Relaxed point defects in Nb2O5 (C2/m)

Each is one defect in a periodic cell, named by the atoms that it adds and removes. Nearby atoms may have rearranged, and its site needn't be the most stable one. Unless it was free, the lattice is the bulk crystal's, which may come from another functional.

One interstitial He atom (HeNb16O40), relaxed in r2SCAN with the lattice free:
57
Lattice="-5.9719 -1.9082 -6.3411 7.8828 -5.7247 -0.0236 -13.8547 -11.4493 -6.3176" pbc="T T T"
Nb -14.698 -15.265 -11.962
O -18.162 -13.356 -11.775
O -13.265 -15.257 -10.788
O -15.757 -11.449 -10.276
Nb -11.219 -15.267 -10.162
Nb -11.219 -11.447 -10.162
O -11.482 -13.357 -10.136
O -6.42 -15.267 -8.86
Nb -6.706 -13.36 -8.859
O -6.443 -11.45 -8.886
O -14.303 -13.357 -8.828
Nb -14.575 -11.449 -8.826
O -10.038 -15.276 -8.713
O -10.038 -11.438 -8.713
O -10.051 -7.634 -8.722
O -4.66 -13.349 -8.234
O -12.53 -11.447 -8.219
O -4.66 -9.55 -8.234
O -7.663 -13.364 -7.235
O -7.662 -9.536 -7.235
O -7.646 -5.727 -7.223
Nb -3.227 -9.541 -7.059
Nb -11.104 -11.448 -7.032
Nb -11.109 -7.634 -7.036
O -2.753 -11.45 -6.773
O -2.75 -7.634 -6.774
O -10.634 -13.357 -6.748
O -10.635 -9.541 -6.746
He -5.978 -11.449 -6.339
O -9.2 -11.449 -5.908
O -1.319 -9.542 -5.933
O -9.201 -7.633 -5.911
O -1.321 -5.724 -5.93
Nb -0.849 -11.45 -5.649
Nb -8.727 -9.54 -5.622
Nb -0.848 -7.633 -5.649
O -4.308 -5.728 -5.459
O -4.291 -13.362 -5.446
O -4.29 -9.535 -5.446
O 0.577 -7.632 -4.461
O -7.293 -9.549 -4.447
O -7.306 -5.727 -4.438
O -1.916 -11.461 -3.967
O -1.915 -7.622 -3.968
O -1.902 -3.816 -3.958
Nb 2.622 -7.632 -3.855
O -5.533 -7.632 -3.821
Nb -5.261 -5.725 -3.831
O 2.351 -5.725 -3.844
O -5.533 -3.817 -3.829
Nb -0.735 -7.632 -2.518
O -0.449 -5.724 -2.519
Nb -0.72 -3.817 -2.508
O 3.803 -7.633 -2.405
O 1.325 -3.818 -1.902
O 6.209 -5.721 -0.904
Nb 2.75 -3.816 -0.714
